Relaxed surfaces of La3Ge4Ti2N11 (P4bm)

Miller indices refer to the conventional cell with roughly a = 10.6 Å, c = 5.2 Å. A slab's termination, or an adsorbate's site, needn't be the most stable one. Unless it was free, the lattice is the bulk crystal's, which may come from another functional.

A (111) slab (24 Ge, 18 La, 66 N and 12 Ti atoms), relaxed in r2SCAN with the first 43 atoms held:
120
Lattice="11.8685 0 0 2.294 11.6447 0 0 0 28.2129" pbc="T T F"
La 12.747 5.601 11.812
N 4.757 5.618 12.11
N 13.512 9.404 12.11
Ge 6.432 6.418 12.331
Ge 2.753 10.893 12.331
Ti 5.975 0.033 12.56
N 4.14 0.494 12.617
N 8.366 9.789 12.617
N 11.079 0.432 13.039
N 7.353 4.965 13.039
Ge 11.22 2.265 13.065
Ge 9.178 4.748 13.065
La 5.666 3.199 13.316
N 2.883 3.651 13.333
N 11.221 7.945 13.333
La 11.315 10.763 13.316
N 9.544 2.968 13.505
Ti 3.584 5.383 13.634
Ti 13.056 8.298 13.634
N 7.121 0.975 13.732
N 2.333 6.798 13.732
N 6.292 7.675 13.664
N 3.959 10.512 13.664
Ge 7.54 8.998 14.057
Ge 5.498 11.481 14.057
N 12.14 2.725 14.614
N 9.807 5.562 14.614
Ti 8.371 2.004 14.708
Ge 2.097 2.853 14.791
Ge 10.285 7.328 14.791
La 4.233 8.36 14.819
N 6.431 10.167 15.006
N 4.815 5.24 15.064
N 13.153 9.534 15.064
N 2.726 1.16 15.239
N 8.747 8.273 15.239
La 0.233 0.191 15.515
La 7.314 6.014 15.515
N 9.602 1.047 15.781
N 7.67 3.396 15.781
La 10.453 3.715 16.103
N 2.463 3.732 16.4
N 11.218 7.518 16.4
N 7.084 7.222 7.867
N 3.668 11.376 7.867
Ti 8.274 1.923 8.1
Ge 2.528 0.986 8.267
Ge 8.537 8.112 8.267
N 1.427 2.428 8.418
N 9.739 6.754 8.418
N 8.61 0.227 8.584
N 6.674 2.581 8.584
Ge 1.625 4.065 8.999
Ge 11.384 6.631 8.999
N 9.525 2.952 9.076
N 11.905 4.909 9.128
La 11.172 0.762 9.17
La 7.694 4.992 9.17
N 5.321 5.465 9.168
N 13.471 9.987 9.168
N 3.987 0.826 9.261
Ti 5.806 7.284 9.269
N 8.662 9.575 9.261
Ti 3.482 10.111 9.269
N 4.856 8.872 9.583
Ge 5.54 1.766 9.749
Ge 9.885 10.916 9.749
Ti 10.647 3.875 10.286
N 2.604 4.642 10.343
N 12.139 7.48 10.343
Ge 4.459 4.7 10.521
Ge 12.554 9.289 10.521
La 6.492 10.217 10.585
N 6.377 0.364 10.673
N 7.133 7.129 10.758
N 3.586 11.443 10.758
N 4.944 2.977 10.998
N 10.958 10.098 10.998
La 2.564 2.006 11.39
N 11.832 2.901 11.399
N 9.92 5.226 11.399
La 9.545 7.95 11.39
Ge 4.111 4.546 16.632
Ge 12.336 8.977 16.632
Ti 5.965 9.784 16.893
N 6.102 7.897 16.965
N 4.14 10.283 16.965
N 5.066 3.103 17.335
N 11.105 10.193 17.335
Ge 8.886 0.383 17.356
Ge 6.88 2.822 17.356
La 3.382 1.268 17.605
La 8.979 8.896 17.605
N 0.763 1.653 17.708
N 8.85 6.251 17.708
N 7.231 1.066 17.761
N 11.782 4.808 17.916
N 3.974 5.853 17.86
N 1.723 8.59 17.86
Ti 1.311 3.543 18.013
Ti 10.81 6.424 18.013
N 7.091 10.709 18.054
Ge 5.175 7.152 18.424
Ge 3.23 9.518 18.424
Ge 11.635 0.688 18.824
Ge 7.711 5.461 18.824
N 9.864 0.977 18.861
N 7.652 3.667 18.861
Ti 6.062 0.105 19.147
La 2.06 6.573 19.104
N 2.497 3.809 19.338
N 11.302 7.536 19.338
N 4.015 8.181 19.38
N 6.242 6.105 19.536
N 2.41 10.767 19.536
La 4.844 3.905 19.735
La 11.849 9.821 19.735
N 5.637 1.665 20.039
N 9.804 11.031 20.039
La 8.09 1.772 20.282

A (110) slab (16 Ge, 12 La, 44 N and 8 Ti atoms), relaxed in r2SCAN with the first 32 atoms held:
80
Lattice="5.2179 0 0 0 15.0756 0 0 0 30.7156" pbc="T T F"
N 0.932 8.527 13.11
N 0.932 14.086 13.11
Ge 2.765 8.41 13.196
Ge 2.765 14.204 13.196
N 3.468 0.835 13.425
N 3.468 6.703 13.425
Ti 0.245 3.769 13.476
N 3.61 3.769 14.04
La 5.076 11.307 14.23
N 0.932 2.248 14.368
N 0.932 5.29 14.368
Ge 2.765 2.161 14.486
Ge 2.765 5.376 14.486
N 3.468 9.47 14.523
N 3.468 13.143 14.523
La 5.142 0 15.358
La 5.142 7.538 15.358
N 3.468 1.932 16.193
N 3.468 5.605 16.193
Ge 2.765 9.699 16.23
Ge 2.765 12.914 16.23
N 0.932 9.786 16.347
N 0.932 12.828 16.347
La 5.076 3.769 16.485
N 3.61 11.307 16.676
Ti 0.245 11.307 17.24
N 3.468 8.373 17.29
N 3.468 14.241 17.29
Ge 2.765 0.872 17.519
Ge 2.765 6.666 17.519
N 0.932 0.989 17.606
N 0.932 6.548 17.606
La 0.156 14.87 8.148
N 3.863 13.291 8.595
N 3.219 9.793 8.71
La 4.99 10.84 8.801
N 0.88 2.073 8.954
Ge 2.604 2.22 9.241
N 3.385 3.835 9.16
N 0.722 5.304 9.189
Ge 2.466 5.422 9.237
N 3.626 0.851 9.681
Ti 0.059 3.68 9.678
N 3.293 6.811 9.844
Ge 2.677 8.602 9.93
Ge 2.97 14.116 9.942
N 0.848 8.696 10.14
N 1.15 14.152 10.093
La 5.107 6.531 11.447
Ti 0.303 13.172 11.534
N 0.244 3.616 11.556
N 3.576 8.872 11.594
N 3.692 13.81 11.613
Ti 0.19 9.473 11.664
N 0.361 11.358 11.681
La 0.017 1.094 11.766
La 0.017 8.631 18.95
N 0.361 3.82 19.034
N 3.576 1.334 19.122
Ti 0.19 1.935 19.052
N 3.692 6.272 19.102
Ti 0.303 5.634 19.182
N 0.244 11.154 19.159
La 5.107 14.068 19.269
N 0.848 1.158 20.576
N 1.15 6.615 20.622
Ge 2.677 1.064 20.785
Ge 2.97 6.578 20.773
N 3.293 14.349 20.871
N 3.626 8.389 21.035
Ti 0.059 11.218 21.038
Ge 2.604 9.758 21.474
N 0.722 12.841 21.527
Ge 2.466 12.959 21.478
N 3.385 11.372 21.555
N 0.88 9.611 21.762
La 4.99 3.302 21.915
N 3.219 2.256 22.005
N 3.863 5.753 22.121
La 0.156 7.332 22.567

A (201) slab (24 Ge, 18 La, 66 N and 12 Ti atoms), relaxed in r2SCAN with the first 52 atoms held:
120
Lattice="10.66 0 0 0 14.9178 0 0 0 26.8258" pbc="T T F"
N 4.554 3.666 11.291
Ti 6.664 6.518 11.29
N 0.776 11.125 11.291
Ti 9.326 13.977 11.29
La 3.462 5.866 11.386
La 1.868 13.325 11.386
Ge 3.185 2.427 11.52
N 1.733 3.605 11.549
N 8.371 7.316 11.47
Ge 2.145 9.886 11.52
N 3.597 11.064 11.549
N 7.619 14.775 11.47
N 7.287 2.822 12.117
N 8.703 10.281 12.117
N 0.89 6.316 12.449
N 4.44 13.775 12.449
La 8.792 4.727 12.502
La 7.198 12.186 12.502
Ge 7.475 1.124 12.795
Ge 8.515 8.583 12.795
N 6.22 5.779 12.975
N 9.77 13.238 12.975
N 3.373 1.713 13.203
Ti 1.334 4.616 13.152
N 1.957 9.172 13.203
Ti 3.996 12.075 13.152
Ge 4.418 0.243 13.658
Ge 0.912 7.702 13.658
La 5.33 3.438 13.856
La 0 10.897 13.856
N 6.106 0.869 14.029
N 8.927 1.128 13.973
N 3.041 4.779 13.954
N 9.884 8.328 14.029
N 7.063 8.587 13.973
N 2.289 12.238 13.954
N 0 3.746 14.17
N 5.33 11.205 14.17
Ge 6.242 6.959 14.385
Ge 9.748 14.417 14.385
Ti 9.326 2.709 15.018
N 4.554 7.316 15.02
Ti 6.664 10.168 15.018
N 0.776 14.775 15.02
La 1.868 2.058 15.115
La 3.462 9.516 15.115
N 7.619 3.508 15.198
Ge 3.185 6.077 15.248
N 8.371 10.966 15.198
Ge 2.145 13.536 15.248
N 1.733 7.255 15.277
N 3.597 14.714 15.277
N 2.041 14.712 6.398
N 1.827 0.171 7.408
N 8.731 6.758 8.391
N 7.423 14.255 8.587
La 8.553 1.216 8.888
La 7.654 8.76 8.899
N 4.851 9.801 8.899
Ge 7.606 12.41 8.858
N 0.665 2.572 8.962
Ge 8.531 5.276 9.274
Ti 3.961 8.239 9.322
Ti 1.389 1.002 9.404
N 6.498 1.977 9.386
N 9.668 9.422 9.418
N 1.952 5.663 9.544
Ge 0.985 4.15 9.858
La 0.179 7.262 9.985
La 5.571 14.785 9.959
Ge 4.831 11.017 10.162
N 9.869 4.655 10.317
N 7.05 4.919 10.3
N 5.229 7.359 10.349
N 2.475 8.535 10.344
N 6.064 12.249 10.324
N 0.172 14.759 10.325
N 2.976 0.957 10.372
N 8.907 12.389 10.374
Ge 6.241 3.243 10.618
Ge 9.745 10.736 10.62
N 7.325 6.486 15.811
N 8.675 13.922 15.82
La 7.137 0.902 16.219
La 8.861 8.386 16.226
N 0.917 9.893 16.254
N 4.41 2.357 16.417
Ge 7.439 4.782 16.528
Ge 8.566 12.202 16.551
N 9.92 2.028 16.722
N 6.052 9.496 16.694
N 3.304 5.314 16.935
Ti 1.384 8.198 16.94
Ti 3.904 0.658 17.002
N 2.051 12.841 16.97
Ge 4.448 3.884 17.477
La 5.538 7.149 17.52
Ge 0.984 11.257 17.543
La 10.439 14.538 17.53
N 10.035 12.147 17.637
N 6.016 4.718 17.659
N 8.893 4.775 17.748
Ge 10.001 3.403 17.838
N 3.058 8.343 17.844
Ge 5.852 10.888 17.783
N 7.085 12.189 17.752
N 2.197 0.896 18.006
N 0.148 7.17 18.053
N 5.097 14.533 18.08
N 7.939 7.459 18.402
N 8.003 14.871 18.409
Ge 2.167 2.525 18.764
La 2.131 5.754 18.825
Ti 9.238 6.424 18.804
N 4.445 11.034 18.84
La 3.23 13.047 18.838
Ti 6.725 13.811 18.799
N 0.689 3.584 18.993
N 3.505 3.64 19.092
Ge 2.991 9.695 19.208

A (101) slab (24 Ge, 18 La, 66 N and 12 Ti atoms), relaxed in r2SCAN with the first 55 atoms held:
120
Lattice="10.66 0 0 0 11.8685 0 0 0 30.434" pbc="T T F"
Ge 4.418 8.664 12.049
N 3.373 10.203 12.079
N 8.371 4.198 12.194
La 8.792 1.416 12.361
Ge 9.748 7.73 12.507
N 6.106 9.142 12.598
N 8.927 9.406 12.627
N 0.89 2.942 12.809
Ti 1.334 1.107 12.943
Ge 2.145 6.622 13.049
N 6.22 2.266 13.14
N 0.776 7.87 13.221
La 5.33 11.636 13.241
N 3.597 7.731 13.446
N 0 11.829 13.636
N 8.703 6.81 13.74
N 3.041 1.01 13.755
Ge 8.515 4.985 13.85
La 1.868 9.929 14.003
Ti 9.326 10.578 14.116
Ge 0.912 3.877 14.393
N 1.957 5.416 14.422
N 7.619 11.28 14.537
La 7.198 8.497 14.704
Ge 6.242 2.943 14.85
N 9.884 4.355 14.942
N 7.063 4.618 14.97
N 4.44 10.023 15.153
Ti 3.996 8.188 15.286
Ge 3.185 1.835 15.392
N 9.77 9.348 15.483
N 4.554 3.083 15.564
La 0 6.848 15.584
N 1.733 2.944 15.79
N 5.33 7.042 15.98
N 7.287 2.022 16.083
N 2.289 8.091 16.098
Ge 7.475 0.197 16.194
La 3.462 5.142 16.346
Ti 6.664 5.791 16.459
Ge 4.418 10.958 16.736
N 3.373 0.629 16.766
N 8.371 6.492 16.881
La 8.792 3.71 17.047
Ge 9.748 10.024 17.193
N 6.106 11.436 17.285
N 8.927 11.7 17.313
N 0.89 5.236 17.496
Ti 1.334 3.401 17.629
Ge 2.145 8.916 17.735
N 6.22 4.56 17.826
La 5.33 2.061 17.927
N 0.776 10.164 17.907
N 3.597 10.025 18.133
N 0 2.255 18.323
N 8.563 7.063 7.988
Ge 9.507 5.587 8.129
Ti 1.185 10.722 8.112
N 0.659 0.557 8.248
N 0.587 5.612 8.476
N 8.276 4.363 8.609
Ge 2.096 4.631 8.646
N 3.479 5.729 8.725
N 0.106 9.275 8.67
N 2.636 10.335 9.173
La 6.507 6.762 9.295
Ti 9.283 8.27 9.298
Ge 8.53 2.812 9.39
Ge 0.932 1.608 9.641
N 1.964 3.17 9.662
La 1.785 7.984 9.756
N 7.549 8.736 9.929
N 9.927 2.213 10.289
N 7.036 2.283 10.262
Ge 6.247 0.65 10.357
N 4.45 7.648 10.532
Ti 3.882 5.864 10.589
Ge 3.09 11.314 10.629
N 4.519 0.702 10.66
N 10.037 7.193 10.734
N 1.791 0.744 11.079
La 10.651 4.669 11.108
N 5.195 4.622 11.212
N 7.377 11.514 11.278
N 2.205 5.73 11.446
Ge 7.461 9.643 11.489
La 3.442 2.837 11.702
Ti 6.63 3.572 11.766
N 8.653 9.108 18.342
N 3.025 3.369 18.51
Ge 8.533 7.303 18.546
La 1.806 0.308 18.827
Ti 9.355 0.972 18.846
N 2.024 7.623 18.977
Ge 0.95 6.139 19.109
N 7.519 1.569 19.29
La 7.189 10.649 19.415
Ge 6.257 5.287 19.529
N 9.953 6.733 19.565
N 7.122 6.886 19.661
N 4.265 0.53 19.978
N 10.078 11.669 19.969
Ti 3.984 10.416 20.085
Ge 3.081 4.217 20.189
N 4.611 5.369 20.328
La 10.599 9.371 20.33
N 1.733 5.394 20.599
N 5.391 9.315 20.685
Ge 7.211 2.482 20.761
N 7.379 4.269 20.766
N 2.432 9.844 20.796
La 3.313 7.488 20.866
Ge 4.444 1.704 21.293
Ti 6.745 8.027 21.327
N 8.486 8.57 21.428
N 3.452 3.126 21.647
La 8.893 6.106 21.586
N 6.069 2.056 22.075
La 5.495 4.571 22.508
N 6.621 6.547 22.497
